Relaxed structures from a DFT study of Be on In's site at the P core of the 30° Shockley partial in InP (F-43m)

They can include metastable forms and reference structures, such as a clean host or a free molecule. Learned potentials proposed many of the starting structures, and made any amorphous part.

The defect in the dipole's cell (BeIn287P288, charge +1), relaxed in r2SCAN:
576
Lattice="22.3452 -20.4671 0.9988 21.172 20.4671 -0.9253 0 0 16.707" pbc="T T T"
P 13.006 9.767 -0.399
In 27.541 7.235 -0.251
P 27.515 9.785 -0.253
In 15.431 10.612 -0.273
In 29.911 10.653 -0.336
P 15.467 13.183 -0.254
P 17.889 6.383 -0.224
P 25.142 6.376 -0.187
In 20.303 7.224 -0.187
P 20.283 9.781 -0.207
In 22.695 10.63 -0.201
P 22.704 13.186 -0.166
In 17.892 14.033 -0.175
In 25.112 14.041 -0.198
P 22.807 2.967 -0.099
In 17.947 3.828 -0.148
In 25.204 3.823 -0.126
P 17.966 16.597 -0.084
P 25.142 16.593 -0.117
In 20.397 17.467 -0.062
In 22.935 0.415 0.04
In 15.757 0.426 0.067
In 20.694 -2.979 0.175
In 27.999 -2.999 0.246
In 13.527 -2.921 0.325
P 30.528 -7.245 0.398
P 32.968 -3.76 0.376
P 13.391 -0.37 0.372
In 11.178 -6.536 0.489
In 32.946 -6.358 0.49
P 11.236 -4.03 0.513
P 8.744 -7.277 0.623
In 6.364 -3.002 0.739
In 35.419 -3.024 0.807
P 6.44 -0.447 0.898
In 4.104 0.462 1.003
P 42.954 -0.439 1.099
P 35.722 -0.456 1.178
In 40.567 0.433 1.163
P 4.42 3 1.243
In 6.882 3.813 1.31
P 6.93 6.375 1.425
In 35.994 3.94 1.469
P 35.98 6.471 1.539
In 33.556 0.677 1.582
In 9.377 7.172 1.623
P 10.192 -0.531 1.668
P 11.904 2.624 1.743
P 33.572 3.158 1.694
In 31.145 7.293 1.715
P 31.136 9.832 1.737
In 11.796 10.644 1.669
In 14.22 3.734 1.847
P 14.224 6.318 1.767
P 28.76 6.403 1.837
P 16.645 9.761 1.824
In 26.313 10.643 1.841
In 28.792 3.855 1.88
P 21.522 6.378 1.908
In 16.64 7.191 1.853
In 23.928 7.23 1.898
P 23.908 9.786 1.884
In 19.064 10.616 1.88
P 19.092 13.18 1.913
P 26.321 13.198 1.874
In 21.509 14.038 1.931
Be 12.174 0.382 2.045
P 19.177 2.976 1.958
P 26.418 2.968 1.97
In 21.583 3.823 1.976
P 21.573 16.598 2.02
In 23.989 17.467 1.996
P 24.184 -0.441 2.128
P 31.391 -0.435 2.096
In 19.323 0.426 2.139
In 26.579 0.418 2.104
In 21.955 -16.614 2.241
P 16.931 -0.422 2.185
P 19.538 -17.475 2.283
P 22.011 -14.056 2.33
In 24.433 -13.21 2.34
In 21.995 -6.387 2.341
P 21.929 -3.832 2.267
In 17.087 -2.969 2.299
In 24.34 -2.994 2.28
In 17.221 -13.165 2.383
P 17.204 -10.618 2.419
P 24.449 -10.649 2.373
In 19.616 -9.779 2.372
In 26.873 -9.811 2.422
P 19.583 -7.227 2.356
P 26.863 -7.246 2.392
In 14.747 -6.375 2.444
P 14.698 -3.83 2.403
P 29.252 -3.835 2.371
In 31.681 -2.998 2.426
In 29.287 -6.408 2.468
In 10 -2.999 2.48
P 31.73 -10.71 2.568
In 12.375 -9.8 2.563
P 12.357 -7.259 2.609
P 34.162 -7.237 2.607
In 7.551 -6.403 2.715
In 36.597 -6.423 2.823
P 7.6 -3.854 2.771
In 7.958 0.41 2.788
P 36.65 -3.847 2.907
In 39.1 -3.013 3.002
P 2.982 -0.441 3.097
P 39.302 -0.447 3.22
In 0.599 0.437 3.152
In 36.946 0.483 3.296
P 8.155 2.921 3.38
P 37.109 3.024 3.552
In 10.646 3.642 3.697
P 10.6 6.251 3.718
In 34.783 7.283 3.654
In 32.324 3.95 3.803
P 32.363 6.476 3.795
In 12.999 7.184 3.829
P 13.007 9.767 3.775
In 29.923 10.673 3.83
In 27.542 7.251 3.926
P 27.524 9.801 3.921
In 15.428 10.62 3.899
P 15.456 13.193 3.922
P 15.514 2.961 3.965
P 29.99 3.004 3.986
In 17.931 3.804 4.029
In 25.201 3.83 4.049
P 17.881 6.365 3.953
P 25.146 6.383 3.985
In 20.296 7.217 3.989
P 20.285 9.777 3.969
In 22.698 10.633 3.975
P 22.72 13.193 4.008
In 17.884 14.034 3.999
In 25.131 14.057 3.974
P 13.057 -0.361 4.088
P 22.808 2.97 4.072
P 17.945 16.599 4.091
P 25.205 16.617 4.055
In 20.373 17.462 4.113
P 27.782 -0.454 4.22
P 20.572 -0.437 4.211
In 15.53 0.407 4.18
In 22.961 0.419 4.201
In 30.137 0.469 4.16
P 23.139 -17.473 4.329
In 25.568 -16.617 4.337
In 20.71 -2.987 4.349
In 18.359 -16.598 4.382
P 25.633 -14.059 4.433
In 20.811 -13.194 4.424
P 23.21 -7.237 4.438
In 18.373 -6.383 4.447
P 18.311 -3.834 4.379
P 25.572 -3.843 4.388
In 27.991 -3.009 4.435
In 13.446 -2.877 4.427
P 18.394 -14.043 4.465
In 28.064 -13.225 4.502
P 28.09 -10.658 4.522
P 20.815 -10.638 4.46
In 16.001 -9.781 4.521
In 23.233 -9.796 4.457
P 15.97 -7.235 4.513
In 25.63 -6.404 4.469
P 13.6 -10.65 4.616
In 30.522 -9.828 4.636
P 30.526 -7.246 4.579
P 32.971 -3.771 4.576
In 32.948 -6.37 4.674
In 11.115 -6.331 4.666
P 11.058 -3.754 4.686
P 8.737 -7.248 4.794
In 6.453 -2.984 4.895
In 35.421 -3.011 4.997
P 6.765 -0.429 4.972
In 4.321 0.425 5.124
P 42.868 -0.442 5.272
In 40.486 0.439 5.338
P 35.696 -0.44 5.364
P 4.457 2.979 5.408
In 6.906 3.802 5.459
P 6.94 6.367 5.585
In 35.985 3.935 5.677
P 35.976 6.468 5.739
In 9.383 7.162 5.774
In 11.798 10.644 5.844
In 33.535 0.678 5.888
P 11.846 2.882 5.926
P 33.559 3.162 5.892
P 14.231 6.354 5.947
In 31.137 7.301 5.893
P 31.132 9.839 5.904
In 14.272 3.784 6.029
P 28.752 6.407 6.01
In 16.653 7.209 6.027
P 16.65 9.775 5.995
In 26.306 10.627 6.018
P 19.181 2.973 6.129
P 26.402 2.967 6.144
In 28.774 3.861 6.077
P 21.521 6.372 6.082
In 23.928 7.222 6.075
P 23.901 9.776 6.06
In 19.07 10.623 6.053
P 19.097 13.186 6.082
P 26.3 13.177 6.056
In 21.514 14.044 6.1
In 23.995 17.48 6.148
P 16.913 -0.426 6.234
In 21.587 3.817 6.152
P 21.579 16.604 6.181
P 24.15 -0.448 6.308
P 31.362 -0.448 6.282
In 19.315 0.42 6.255
In 26.535 0.415 6.285
In 21.938 -16.611 6.421
In 17.077 -2.97 6.444
In 12.131 0.366 6.418
P 19.517 -17.474 6.464
P 22.002 -14.054 6.508
In 24.423 -13.203 6.518
P 24.444 -10.644 6.55
P 19.578 -7.229 6.542
In 21.99 -6.391 6.524
P 14.68 -3.817 6.489
P 21.921 -3.837 6.452
In 24.331 -3 6.461
In 17.217 -13.167 6.571
P 17.2 -10.62 6.607
In 19.613 -9.781 6.554
In 26.87 -9.812 6.602
P 26.859 -7.247 6.571
In 14.745 -6.37 6.586
P 29.243 -3.839 6.556
In 31.673 -3.008 6.626
P 31.735 -10.717 6.737
In 12.375 -9.806 6.696
P 12.357 -7.265 6.691
In 29.284 -6.412 6.651
P 34.163 -7.239 6.789
In 7.529 -6.443 6.902
In 9.929 -3.092 6.911
In 36.592 -6.409 7.005
P 7.529 -3.902 6.992
P 36.638 -3.833 7.101
In 39.09 -3.007 7.184
P 3.008 -0.424 7.175
In 7.695 0.431 7.219
In 0.612 0.436 7.259
P 39.275 -0.444 7.414
In 36.903 0.465 7.542
P 8.098 2.954 7.583
P 9.953 -0.622 7.716
P 37.099 3.013 7.749
In 34.764 7.311 7.846
In 10.574 3.721 7.944
P 10.58 6.306 7.911
In 32.319 3.959 8.012
P 32.349 6.491 7.969
In 12.999 7.201 8.013
P 13.008 9.779 7.954
In 29.909 10.646 8.008
P 15.554 2.972 8.144
P 17.894 6.386 8.128
In 27.538 7.231 8.113
P 20.285 9.781 8.145
P 27.513 9.781 8.1
In 15.433 10.626 8.074
P 15.466 13.196 8.092
P 29.98 3.002 8.155
In 17.961 3.831 8.203
In 25.201 3.818 8.238
P 25.14 6.371 8.165
In 20.309 7.224 8.166
In 22.697 10.628 8.152
P 22.701 13.185 8.186
In 17.894 14.038 8.172
In 25.108 14.038 8.153
P 25.133 16.592 8.233
In 30.092 0.46 8.329
P 22.803 2.964 8.254
P 17.966 16.601 8.257
In 20.395 17.47 8.283
P 13.499 -0.47 8.434
P 27.735 -0.457 8.38
P 20.515 -0.429 8.384
In 15.844 0.433 8.37
In 22.922 0.41 8.382
P 23.144 -17.476 8.492
In 25.574 -16.62 8.493
P 18.28 -3.821 8.55
In 20.686 -2.98 8.523
In 18.341 -16.602 8.569
P 25.637 -14.062 8.597
P 18.392 -14.047 8.648
In 20.807 -13.198 8.606
P 20.815 -10.642 8.639
In 23.232 -9.8 8.638
P 23.208 -7.243 8.617
In 18.355 -6.374 8.624
In 25.626 -6.408 8.648
P 25.563 -3.849 8.566
In 13.548 -3.019 8.626
In 27.977 -3.005 8.617
In 28.071 -13.237 8.668
P 28.093 -10.668 8.695
In 15.983 -9.764 8.698
P 15.942 -7.211 8.686
P 13.573 -10.609 8.797
In 30.524 -9.835 8.807
P 30.528 -7.253 8.756
In 11.177 -6.555 8.834
P 11.228 -4.045 8.844
P 32.978 -3.77 8.76
In 32.947 -6.361 8.854
P 8.739 -7.284 8.969
In 6.353 -3.006 9.087
In 35.42 -2.937 9.19
P 6.4 -0.445 9.221
In 4.069 0.465 9.338
P 42.945 -0.435 9.431
In 40.551 0.43 9.488
P 35.592 -0.387 9.572
P 4.415 3 9.595
In 6.874 3.822 9.66
P 6.927 6.38 9.778
In 35.926 3.909 9.864
P 35.972 6.452 9.907
P 9.982 -0.635 9.964
In 9.369 7.185 9.976
In 11.798 10.652 10.025
P 11.897 2.92 10.082
P 33.522 3.132 10.052
P 14.246 6.379 10.121
In 31.135 7.308 10.073
P 31.13 9.845 10.087
In 14.306 3.819 10.201
P 28.759 6.391 10.194
In 16.667 7.224 10.206
P 16.655 9.786 10.172
P 23.905 9.78 10.239
In 19.074 10.629 10.232
In 26.31 10.633 10.197
P 26.308 13.186 10.228
P 19.181 2.976 10.314
P 26.419 2.965 10.33
In 21.589 3.82 10.334
In 28.806 3.837 10.277
P 21.524 6.376 10.263
In 23.932 7.224 10.256
P 19.095 13.191 10.263
In 21.511 14.045 10.283
In 23.986 17.47 10.348
P 31.26 -0.463 10.388
P 21.571 16.604 10.369
P 16.936 -0.421 10.532
P 24.149 -0.446 10.483
In 12.254 0.406 10.476
In 19.337 0.425 10.49
In 26.541 0.412 10.467
P 19.529 -17.48 10.634
In 21.945 -16.617 10.592
P 21.913 -3.834 10.62
In 17.093 -2.971 10.65
In 24.324 -2.998 10.635
P 22.008 -14.061 10.683
In 17.204 -13.167 10.746
In 24.43 -13.215 10.693
P 24.445 -10.656 10.727
In 19.608 -9.781 10.727
P 26.853 -7.259 10.746
P 19.573 -7.227 10.71
In 21.985 -6.389 10.696
P 29.226 -3.858 10.729
In 33.5 0.666 10.684
P 17.195 -10.616 10.776
In 26.869 -9.821 10.776
In 14.748 -6.381 10.797
In 29.276 -6.423 10.825
P 14.698 -3.829 10.754
In 9.97 -3.093 10.828
In 31.639 -2.975 10.774
P 31.731 -10.702 10.923
In 12.373 -9.796 10.921
P 12.354 -7.253 10.963
P 34.166 -7.233 10.966
In 7.537 -6.431 11.067
P 7.565 -3.883 11.125
In 36.6 -6.41 11.171
In 7.836 0.424 11.153
P 36.664 -3.843 11.253
In 39.113 -3.011 11.353
P 2.98 -0.438 11.448
In 0.593 0.436 11.494
P 39.365 -0.457 11.564
In 36.981 0.386 11.646
P 8.145 2.923 11.735
P 37.102 2.965 11.903
In 34.775 7.293 12.012
In 10.609 3.706 12.124
P 10.589 6.294 12.089
P 13.008 9.777 12.132
In 32.376 3.999 12.173
P 32.349 6.522 12.154
In 13.004 7.198 12.195
In 29.923 10.672 12.189
P 15.526 2.971 12.328
P 30.04 2.969 12.34
P 17.887 6.375 12.308
P 25.15 6.379 12.343
In 20.303 7.222 12.345
In 27.549 7.244 12.285
P 20.287 9.782 12.323
P 27.525 9.796 12.277
In 15.432 10.624 12.253
In 22.7 10.635 12.329
P 15.461 13.192 12.268
In 25.129 14.057 12.331
P 22.812 2.969 12.432
In 17.947 3.816 12.386
In 25.209 3.823 12.412
P 22.718 13.196 12.362
In 17.887 14.034 12.354
P 17.954 16.596 12.445
P 25.197 16.617 12.41
In 30.119 0.394 12.518
In 20.378 17.462 12.468
P 27.737 -0.459 12.58
P 20.561 -0.432 12.582
In 15.653 0.424 12.593
In 22.957 0.417 12.571
P 23.137 -17.474 12.677
In 18.326 -16.614 12.731
In 25.565 -16.617 12.691
P 25.557 -3.852 12.74
P 18.306 -3.828 12.738
In 20.707 -2.983 12.707
P 13.216 -0.419 12.734
P 18.392 -14.054 12.815
P 25.634 -14.06 12.787
In 20.806 -13.201 12.776
P 20.812 -10.643 12.812
In 23.229 -9.8 12.81
P 23.203 -7.242 12.79
In 18.37 -6.379 12.804
In 25.623 -6.41 12.822
In 13.475 -2.964 12.831
In 27.972 -3.007 12.787
In 28.065 -13.223 12.861
P 28.094 -10.658 12.877
In 15.999 -9.767 12.879
P 15.962 -7.217 12.88
P 30.535 -7.243 12.932
P 32.99 -3.742 12.91
P 13.602 -10.638 12.973
In 30.526 -9.825 12.996
In 11.113 -6.332 13.025
In 32.951 -6.336 13.023
P 11.055 -3.747 13.048
P 8.735 -7.248 13.15
In 6.447 -2.997 13.259
In 35.46 -2.986 13.35
P 6.753 -0.44 13.357
In 4.307 0.423 13.49
In 33.599 0.658 13.492
P 42.901 -0.444 13.631
In 40.522 0.434 13.687
P 35.845 -0.474 13.781
P 4.455 2.978 13.763
In 6.904 3.8 13.829
P 6.94 6.366 13.945
In 35.964 3.919 14.004
P 35.986 6.459 14.082
P 33.58 3.107 14.224
In 9.381 7.162 14.165
In 11.796 10.648 14.202
P 11.848 2.875 14.299
P 14.231 6.354 14.305
In 31.136 7.314 14.256
P 16.65 9.775 14.35
P 31.132 9.851 14.269
In 14.27 3.785 14.396
In 28.812 3.84 14.402
P 21.523 6.375 14.439
P 28.761 6.395 14.367
In 16.653 7.21 14.383
In 23.93 7.224 14.428
P 23.903 9.779 14.415
In 19.07 10.624 14.408
In 26.308 10.63 14.372
P 19.097 13.187 14.44
P 26.304 13.181 14.411
P 19.182 2.976 14.49
P 26.425 2.969 14.505
In 21.588 3.82 14.508
In 21.514 14.045 14.457
P 21.58 16.605 14.54
In 23.996 17.48 14.509
P 31.495 -0.379 14.597
In 19.323 0.425 14.645
P 16.923 -0.426 14.668
P 24.163 -0.444 14.679
In 26.553 0.416 14.658
P 19.522 -17.476 14.805
In 21.939 -16.612 14.77
P 21.923 -3.834 14.808
In 17.083 -2.974 14.813
In 24.333 -2.996 14.816
P 22.006 -14.055 14.859
In 17.218 -13.168 14.916
In 24.425 -13.201 14.872
P 24.448 -10.643 14.902
In 19.616 -9.78 14.906
P 19.58 -7.227 14.895
P 26.866 -7.242 14.921
In 21.992 -6.389 14.877
P 14.683 -3.806 14.918
P 29.259 -3.828 14.893
In 31.674 -2.922 14.928
P 17.204 -10.619 14.958
In 26.873 -9.807 14.955
In 14.745 -6.361 14.97
In 29.29 -6.398 14.996
In 12.14 0.4 14.985
P 31.734 -10.717 15.102
In 12.375 -9.796 15.051
P 12.356 -7.253 15.053
P 34.163 -7.235 15.136
In 7.534 -6.439 15.261
P 7.542 -3.897 15.35
In 9.941 -3.073 15.295
In 36.601 -6.431 15.357
P 36.665 -3.865 15.444
In 39.107 -3.01 15.541
P 3.021 -0.426 15.552
In 0.623 0.435 15.63
In 7.711 0.438 15.599
P 39.36 -0.455 15.785
In 37.003 0.465 15.843
P 8.117 2.957 15.94
P 9.966 -0.608 16.13
P 37.125 3.012 16.077
In 34.772 7.315 16.173
In 32.359 3.946 16.287
P 10.586 6.259 16.281
P 32.364 6.48 16.323
In 10.619 3.653 16.386
In 12.991 7.185 16.378
P 15.545 2.97 16.504
P 30.015 3.006 16.511
In 30.188 0.461 16.627
P 27.815 -0.444 16.744
P 23.145 -17.475 16.845
P 20.532 -0.428 16.757
In 18.36 -16.6 16.913
In 25.575 -16.621 16.851
P 18.29 -3.823 16.913
P 25.581 -3.839 16.917
P 25.637 -14.062 16.952
P 18.402 -14.045 16.993
In 20.815 -13.194 16.956
In 28.071 -13.236 17.028
P 28.093 -10.666 17.05
P 20.822 -10.638 16.99
In 15.988 -9.767 17.049
In 23.238 -9.794 16.99
P 23.217 -7.236 16.968
In 18.361 -6.374 16.98
In 25.635 -6.399 16.997
P 13.577 -10.607 17.147
P 15.952 -7.217 17.05
In 30.522 -9.828 17.166
